Relaxed structures: Pm-3m YPt3(110) on Fm-3m Cu(110)

3 cells of YPt3(110) on 8 of Cu(110), with [1-11] along [001]; the film is strained by +0.8% and +0.8% in the plane and −0.5% along its normal. The learned potential PET-MAD placed the film on the substrate, for up to three pairs of terminations. DFT then relaxed up to 6 Å on each side of the interface, with the rest of the substrate held and the rest of the film rigid, and the same atoms of each slab alone.

The interface (80 Cu, 36 Pt and 12 Y atoms), relaxed in r2SCAN+rVV10:
128
Lattice="0 7.1388 0 -10.0957 0 0 0 0 35.84" pbc="T T F"
Cu -8.83 1.783 6.539
Cu -6.306 1.783 6.539
Cu -3.782 1.783 6.539
Cu -1.258 1.783 6.539
Cu -8.83 5.352 6.539
Cu -6.306 5.352 6.539
Cu -3.782 5.352 6.539
Cu -1.258 5.352 6.539
Cu -10.092 3.568 7.674
Cu -7.568 3.568 7.674
Cu -5.044 3.568 7.674
Cu -2.52 3.568 7.674
Cu -10.092 7.137 7.674
Cu -7.568 7.137 7.674
Cu -5.044 7.137 7.674
Cu -2.52 7.137 7.674
Cu -8.829 1.785 8.971
Cu -6.305 1.785 8.971
Cu -3.781 1.785 8.971
Cu -1.257 1.785 8.971
Cu -8.829 5.354 8.971
Cu -6.305 5.354 8.971
Cu -3.781 5.354 8.971
Cu -1.257 5.354 8.971
Cu -10.094 0 10.206
Cu -7.57 0 10.206
Cu -5.046 0 10.206
Cu -2.523 0 10.206
Cu -10.094 3.569 10.206
Cu -7.57 3.569 10.206
Cu -5.046 3.569 10.206
Cu -2.523 3.569 10.206
Cu -8.834 1.785 11.445
Cu -6.31 1.785 11.445
Cu -3.786 1.785 11.445
Cu -1.262 1.785 11.445
Cu -8.834 5.354 11.445
Cu -6.31 5.354 11.445
Cu -3.786 5.354 11.445
Cu -1.262 5.354 11.445
Cu -10.088 0.003 12.659
Cu -7.561 0.007 12.741
Cu -7.55 3.561 12.729
Cu -2.534 3.575 12.666
Cu -0.001 3.564 12.696
Cu -5.056 7.134 12.736
Cu -2.532 7.136 12.712
Cu -5.045 3.577 12.764
Cu -1.269 1.778 13.928
Cu -8.812 5.329 13.928
Cu -8.812 1.808 13.987
Cu -6.287 1.791 14.041
Cu -3.8 1.767 14.018
Cu -3.802 5.38 14.004
Cu -1.257 5.358 13.958
Cu -6.316 5.351 14.079
Cu -10.081 0 15.078
Cu -2.529 3.583 15.085
Cu -0.019 3.561 15.212
Cu -2.516 7.116 15.248
Cu -7.573 0.028 15.308
Cu -7.518 3.557 15.286
Cu -5.08 7.112 15.309
Cu -5.003 3.609 15.365
Cu -8.829 5.293 16.327
Cu -1.25 1.778 16.399
Cu -3.809 1.681 16.537
Cu -8.823 1.862 16.509
Cu -1.269 5.341 16.524
Cu -6.222 1.822 16.56
Cu -3.801 5.425 16.571
Cu -6.348 5.377 16.726
Cu -10.02 0.029 17.393
Cu -2.607 3.487 17.377
Cu -2.432 0.038 17.795
Cu -7.466 0.234 17.848
Cu -0.115 3.559 17.828
Cu -4.988 0.014 17.937
Cu -5 3.671 17.99
Pt -7.542 3.38 18.083
Cu -8.713 5.491 18.616
Pt -3.67 1.851 19.195
Pt -9.204 1.55 19.273
Pt -6.253 5.528 19.418
Pt -2.106 4.118 19.576
Pt -0.717 6.446 19.565
Y -6.448 1.693 20.393
Y -3.339 6.452 20.604
Pt -4.676 3.925 20.736
Pt -1.439 1.661 20.788
Y -9.7 3.998 20.768
Pt -8.237 6.55 20.843
Pt -3.981 1.641 22.123
Pt -7.206 4.054 22.086
Pt -5.718 6.455 22.094
Pt -8.949 1.696 22.163
Pt -2.238 4.088 22.245
Pt -0.643 6.41 22.241
Pt -6.468 1.681 23.488
Pt -3.163 6.446 23.545
Y -1.432 1.676 23.614
Pt -9.801 4.046 23.599
Y -4.786 4.051 23.623
Y -8.167 6.427 23.655
Pt -9.01 1.663 25.033
Pt -3.947 1.682 25.031
Pt -2.279 4.042 25.033
Pt -7.312 4.061 25.031
Pt -5.645 6.422 25.033
Pt -0.582 6.441 25.031
Y -6.478 1.673 26.437
Y -9.843 4.053 26.437
Y -3.113 6.433 26.437
Pt -1.429 1.674 26.542
Pt -4.794 4.054 26.542
Pt -8.159 6.433 26.542
Pt -9.014 1.656 28.022
Pt -3.942 1.691 28.022
Pt -2.284 4.035 28.022
Pt -7.308 4.07 28.022
Pt -5.649 6.415 28.022
Pt -0.577 6.45 28.022
Pt -6.478 1.671 29.15
Pt -9.843 4.051 29.15
Pt -3.113 6.43 29.15
Y -1.433 1.675 29.355
Y -4.799 4.055 29.355
Y -8.164 6.434 29.355

The strained slab of Pm-3m YPt3(110) alone (36 Pt and 12 Y atoms), relaxed in r2SCAN+rVV10:
48
Lattice="0 7.1388 0 -10.0957 0 0 0 0 23.04" pbc="T T F"
Pt -9.02 1.633 6.588
Pt -3.892 1.737 6.586
Pt -2.291 4.013 6.587
Pt -7.26 4.112 6.587
Pt -5.657 6.388 6.587
Pt -0.527 6.497 6.587
Y -6.456 1.682 7.755
Y -9.824 4.064 7.755
Y -3.093 6.444 7.755
Pt -1.41 1.684 7.902
Pt -4.775 4.062 7.903
Pt -8.14 6.442 7.902
Pt -8.973 1.684 9.31
Pt -3.943 1.682 9.309
Pt -7.309 4.06 9.309
Pt -2.243 4.064 9.31
Pt -5.608 6.442 9.31
Pt -0.578 6.441 9.309
Pt -6.459 1.681 10.682
Y -1.411 1.682 10.74
Pt -9.825 4.061 10.682
Y -4.777 4.061 10.74
Y -8.142 6.441 10.74
Pt -3.094 6.441 10.681
Pt -8.991 1.672 12.134
Pt -3.929 1.691 12.132
Pt -7.294 4.07 12.132
Pt -2.261 4.051 12.134
Pt -5.626 6.431 12.134
Pt -0.564 6.45 12.132
Y -6.46 1.683 13.537
Y -9.825 4.062 13.537
Y -3.095 6.442 13.537
Pt -1.41 1.683 13.643
Pt -4.776 4.063 13.643
Pt -8.141 6.442 13.643
Pt -8.996 1.665 15.123
Pt -3.924 1.7 15.122
Pt -2.265 4.044 15.123
Pt -7.289 4.08 15.122
Pt -5.63 6.424 15.123
Pt -0.559 6.459 15.122
Pt -6.46 1.68 16.25
Pt -9.825 4.06 16.25
Pt -3.095 6.439 16.25
Y -1.415 1.684 16.455
Y -4.78 4.064 16.455
Y -8.146 6.443 16.455

The interface (80 Cu, 36 Pt and 12 Y atoms), relaxed in r2SCAN+rVV10:
128
Lattice="0 7.1388 0 -10.0957 0 0 0 0 38.4" pbc="T T F"
Cu -8.83 1.783 7.553
Cu -6.306 1.783 7.553
Cu -3.782 1.783 7.553
Cu -1.258 1.783 7.553
Cu -8.83 5.352 7.553
Cu -6.306 5.352 7.553
Cu -3.782 5.352 7.553
Cu -1.258 5.352 7.553
Cu -10.092 3.568 8.689
Cu -7.568 3.568 8.689
Cu -5.044 3.568 8.689
Cu -2.52 3.568 8.689
Cu -10.092 7.137 8.689
Cu -7.568 7.137 8.689
Cu -5.044 7.137 8.689
Cu -2.52 7.137 8.689
Cu -8.829 1.785 9.986
Cu -6.305 1.785 9.986
Cu -3.781 1.785 9.986
Cu -1.257 1.785 9.986
Cu -8.829 5.354 9.986
Cu -6.305 5.354 9.986
Cu -3.781 5.354 9.986
Cu -1.257 5.354 9.986
Cu -10.094 0 11.221
Cu -7.57 0 11.221
Cu -5.046 0 11.221
Cu -2.523 0 11.221
Cu -10.094 3.569 11.221
Cu -7.57 3.569 11.221
Cu -5.046 3.569 11.221
Cu -2.523 3.569 11.221
Cu -8.834 1.785 12.459
Cu -6.31 1.785 12.459
Cu -3.786 1.785 12.459
Cu -1.262 1.785 12.459
Cu -8.834 5.354 12.459
Cu -6.31 5.354 12.459
Cu -3.786 5.354 12.459
Cu -1.262 5.354 12.459
Cu -7.575 0.003 13.733
Cu -5.049 0.001 13.728
Cu -2.518 0.001 13.743
Cu -0.003 0.002 13.703
Cu -7.564 3.567 13.721
Cu -5.043 3.57 13.731
Cu -2.528 3.569 13.719
Cu -0.006 3.568 13.734
Cu -8.832 1.803 15.004
Cu -6.308 1.781 15.001
Cu -3.784 1.766 15.017
Cu -1.27 1.792 15.002
Cu -8.83 5.341 14.964
Cu -6.311 5.359 15.018
Cu -3.786 5.37 14.986
Cu -1.262 5.352 15.016
Cu -10.094 0.015 16.163
Cu -7.563 3.559 16.236
Cu -5.044 3.56 16.244
Cu -2.528 3.572 16.209
Cu -7.579 0.015 16.262
Cu -5.055 0.003 16.256
Cu -2.506 0.001 16.315
Cu -0.013 3.565 16.296
Cu -8.817 5.349 17.393
Cu -8.874 1.812 17.549
Cu -6.339 1.759 17.507
Cu -1.275 1.805 17.531
Cu -3.78 5.376 17.45
Cu -3.774 1.765 17.556
Cu -6.315 5.352 17.562
Cu -1.23 5.35 17.56
Cu -0.04 0.028 18.553
Cu -2.454 3.591 18.628
Cu -5.06 0.003 18.747
Cu -7.639 3.541 18.702
Cu -5.061 3.526 18.718
Cu -7.65 7.096 18.832
Cu -2.451 0.129 19
Cu -0.335 2.875 19.584
Pt -9.197 5.167 19.828
Pt -3.763 5.297 19.949
Pt -6.334 1.805 20.071
Y -6.503 5.096 21.041
Y -3.217 2.604 21.119
Y -9.885 0.411 21.227
Pt -8.397 2.853 21.186
Pt -1.432 5.001 21.161
Pt -4.712 0.231 21.307
Pt -2.291 0.305 22.606
Pt -7.323 0.395 22.555
Pt -5.688 2.713 22.613
Pt -0.683 2.707 22.605
Pt -3.988 5.016 22.641
Pt -9.034 5.17 22.606
Pt -9.881 0.346 24.037
Pt -3.159 2.688 24.008
Pt -6.535 5.101 23.969
Y -4.841 0.317 24.119
Y -8.22 2.729 24.071
Y -1.467 5.086 24.06
Pt -7.372 0.324 25.488
Pt -2.324 0.324 25.488
Pt -5.689 2.703 25.488
Pt -0.641 2.703 25.488
Pt -9.055 5.083 25.488
Pt -4.007 5.083 25.488
Y -9.889 0.332 26.885
Y -3.159 2.711 26.885
Y -6.524 5.091 26.885
Pt -4.826 0.356 26.975
Pt -8.191 2.735 26.975
Pt -1.46 5.115 26.975
Pt -7.352 0.352 28.304
Pt -0.622 2.731 28.304
Pt -3.987 5.111 28.304
Pt -2.344 0.293 28.389
Pt -5.71 2.673 28.389
Pt -9.075 5.052 28.389
Pt -9.982 0.195 29.686
Pt -3.251 2.574 29.686
Pt -6.616 4.954 29.686
Y -4.893 0.26 29.939
Y -8.258 2.639 29.939
Y -1.527 5.019 29.939
Pt -0.911 2.314 30.916
Pt -4.276 4.693 30.916
Pt -7.641 7.073 30.916

The strained slab of Pm-3m YPt3(110) alone (36 Pt and 12 Y atoms), relaxed in r2SCAN+rVV10:
48
Lattice="0 7.1388 0 -10.0957 0 0 0 0 24" pbc="T T F"
Pt -4.101 5.032 6.542
Pt -5.663 2.718 6.557
Pt -9.388 4.589 6.731
Y -9.82 0.248 7.65
Y -6.652 5.129 7.631
Y -3.118 2.682 7.691
Pt -8.133 2.523 7.787
Pt -1.617 5.161 7.82
Pt -4.85 0.322 7.854
Pt -0.564 2.697 9.043
Pt -2.257 0.389 9.076
Pt -7.369 0.31 9.164
Pt -5.645 2.717 9.22
Pt -4.029 5.097 9.209
Pt -9.068 5.128 9.264
Pt -9.9 0.375 10.548
Y -4.81 0.341 10.639
Y -8.197 2.705 10.621
Pt -3.098 2.711 10.57
Pt -6.523 5.098 10.566
Y -1.484 5.103 10.621
Pt -7.357 0.334 12.036
Pt -2.309 0.334 12.036
Pt -5.674 2.714 12.036
Pt -0.626 2.714 12.036
Pt -9.039 5.094 12.036
Pt -3.991 5.094 12.036
Y -9.874 0.343 13.433
Y -3.143 2.722 13.433
Y -6.508 5.102 13.433
Pt -4.81 0.366 13.523
Pt -8.175 2.746 13.523
Pt -1.445 5.126 13.523
Pt -2.329 0.304 14.937
Pt -7.337 0.362 14.852
Pt -5.694 2.683 14.937
Pt -0.606 2.742 14.852
Pt -9.059 5.063 14.937
Pt -3.971 5.122 14.852
Pt -9.966 0.205 16.234
Pt -3.236 2.585 16.234
Pt -6.601 4.964 16.234
Y -4.877 0.271 16.487
Y -8.242 2.65 16.487
Y -1.512 5.03 16.487
Pt -0.895 2.324 17.464
Pt -4.261 4.704 17.464
Pt -7.626 7.083 17.464

The interface (80 Cu, 36 Pt and 12 Y atoms), relaxed in r2SCAN+rVV10:
128
Lattice="0 7.1388 0 -10.0957 0 0 0 0 35.84" pbc="T T F"
Cu -8.83 1.783 6.527
Cu -6.306 1.783 6.527
Cu -3.782 1.783 6.527
Cu -1.258 1.783 6.527
Cu -8.83 5.352 6.527
Cu -6.306 5.352 6.527
Cu -3.782 5.352 6.527
Cu -1.258 5.352 6.527
Cu -10.092 3.568 7.662
Cu -7.568 3.568 7.662
Cu -5.044 3.568 7.662
Cu -2.52 3.568 7.662
Cu -10.092 7.137 7.662
Cu -7.568 7.137 7.662
Cu -5.044 7.137 7.662
Cu -2.52 7.137 7.662
Cu -8.829 1.785 8.959
Cu -6.305 1.785 8.959
Cu -3.781 1.785 8.959
Cu -1.257 1.785 8.959
Cu -8.829 5.354 8.959
Cu -6.305 5.354 8.959
Cu -3.781 5.354 8.959
Cu -1.257 5.354 8.959
Cu -10.094 0 10.194
Cu -7.57 0 10.194
Cu -5.046 0 10.194
Cu -2.523 0 10.194
Cu -10.094 3.569 10.194
Cu -7.57 3.569 10.194
Cu -5.046 3.569 10.194
Cu -2.523 3.569 10.194
Cu -8.834 1.785 11.432
Cu -6.31 1.785 11.432
Cu -3.786 1.785 11.432
Cu -1.262 1.785 11.432
Cu -8.834 5.354 11.432
Cu -6.31 5.354 11.432
Cu -3.786 5.354 11.432
Cu -1.262 5.354 11.432
Cu -10.084 0.005 12.639
Cu -10.092 3.565 12.642
Cu -7.538 0.011 12.734
Cu -7.537 3.562 12.723
Cu -2.554 3.574 12.669
Cu -2.553 7.129 12.705
Cu -5.047 3.576 12.772
Cu -5.063 7.132 12.755
Cu -8.798 1.788 13.949
Cu -1.285 1.77 13.872
Cu -8.793 5.357 13.872
Cu -1.272 5.368 13.903
Cu -3.81 1.766 14.036
Cu -3.821 5.372 14.036
Cu -6.275 1.794 14.06
Cu -6.308 5.341 14.104
Cu -10.085 7.137 15.048
Cu -10.073 3.571 15.059
Cu -2.533 3.585 15.095
Cu -7.521 0.026 15.316
Cu -7.522 3.535 15.296
Cu -2.568 7.134 15.264
Cu -5.01 3.59 15.426
Cu -5.082 7.107 15.388
Cu -8.782 5.353 16.248
Cu -1.227 1.777 16.276
Cu -1.306 5.387 16.399
Cu -8.776 1.779 16.482
Cu -3.823 1.686 16.616
Cu -6.299 1.803 16.668
Cu -3.792 5.46 16.704
Cu -6.322 5.282 16.779
Cu -2.507 3.534 17.413
Cu -10.034 3.633 17.401
Cu -10.032 7.086 17.39
Cu -7.498 0.038 17.949
Cu -2.351 0.126 17.868
Cu -4.986 3.479 18.043
Cu -0.922 1.933 18.649
Cu -8.746 5.256 18.563
Y -4.832 0.166 19.268
Y -8.022 2.578 19.383
Pt -6.415 4.986 19.43
Pt -3.181 2.485 19.531
Y -1.416 4.944 19.555
Pt -9.707 0.166 19.767
Pt -2.268 0.171 20.825
Pt -7.225 0.209 20.858
Pt -5.578 2.559 20.856
Pt -3.958 4.94 20.858
Pt -0.487 2.583 21.021
Pt -8.963 4.875 21.022
Pt -4.741 0.178 22.256
Pt -8.069 2.541 22.318
Y -3.072 2.562 22.383
Y -6.411 4.941 22.363
Pt -1.408 4.946 22.362
Y -9.797 0.169 22.48
Pt -7.235 0.185 23.788
Pt -2.249 0.171 23.788
Pt -5.593 2.546 23.792
Pt -0.536 2.573 23.828
Pt -8.938 4.918 23.829
Pt -3.898 4.953 23.796
Pt -9.79 0.178 25.224
Y -4.742 0.177 25.239
Y -8.107 2.556 25.239
Pt -3.059 2.558 25.224
Pt -6.424 4.937 25.224
Y -1.377 4.936 25.239
Pt -7.274 0.162 26.618
Pt -2.206 0.194 26.62
Pt -0.544 2.541 26.618
Pt -5.571 2.573 26.62
Pt -3.909 4.921 26.618
Pt -8.936 4.953 26.62
Pt -4.734 0.182 28.089
Pt -8.099 2.562 28.089
Pt -1.368 4.941 28.089
Y -9.784 0.18 28.175
Y -3.053 2.56 28.175
Y -6.419 4.94 28.175
Pt -7.219 0.237 29.347
Pt -0.488 2.616 29.347
Pt -3.854 4.996 29.347
Pt -2.243 0.134 29.354
Pt -5.608 2.514 29.354
Pt -8.973 4.893 29.354

The strained slab of Pm-3m YPt3(110) alone (36 Pt and 12 Y atoms), relaxed in r2SCAN+rVV10:
48
Lattice="0 7.1388 0 -10.0957 0 0 0 0 23.04" pbc="T T F"
Y -4.735 0.175 6.61
Y -8.1 2.555 6.61
Y -1.37 4.935 6.609
Pt -9.783 0.176 6.809
Pt -3.052 2.555 6.809
Pt -6.418 4.935 6.809
Pt -7.25 0.194 7.931
Pt -2.22 0.157 7.931
Pt -5.585 2.536 7.931
Pt -0.52 2.574 7.931
Pt -8.95 4.916 7.931
Pt -3.885 4.953 7.93
Pt -4.735 0.175 9.417
Pt -8.1 2.555 9.417
Pt -1.37 4.935 9.417
Y -9.783 0.175 9.502
Y -3.053 2.555 9.501
Y -6.418 4.934 9.502
Pt -7.243 0.188 10.898
Pt -2.227 0.162 10.899
Pt -5.592 2.541 10.899
Pt -0.513 2.568 10.898
Pt -8.957 4.921 10.898
Pt -3.878 4.948 10.898
Pt -9.783 0.175 12.324
Y -4.735 0.174 12.338
Y -8.1 2.553 12.338
Pt -3.053 2.555 12.324
Pt -6.418 4.935 12.324
Y -1.37 4.933 12.338
Pt -7.268 0.159 13.718
Pt -2.199 0.191 13.72
Pt -0.537 2.538 13.718
Pt -5.564 2.571 13.72
Pt -3.902 4.918 13.718
Pt -8.93 4.95 13.72
Pt -4.727 0.179 15.188
Pt -8.092 2.559 15.188
Pt -1.362 4.939 15.188
Y -9.777 0.178 15.275
Y -3.047 2.557 15.275
Y -6.412 4.937 15.275
Pt -7.212 0.234 16.446
Pt -0.482 2.614 16.446
Pt -3.847 4.993 16.446
Pt -2.236 0.131 16.453
Pt -5.601 2.511 16.453
Pt -8.967 4.89 16.453
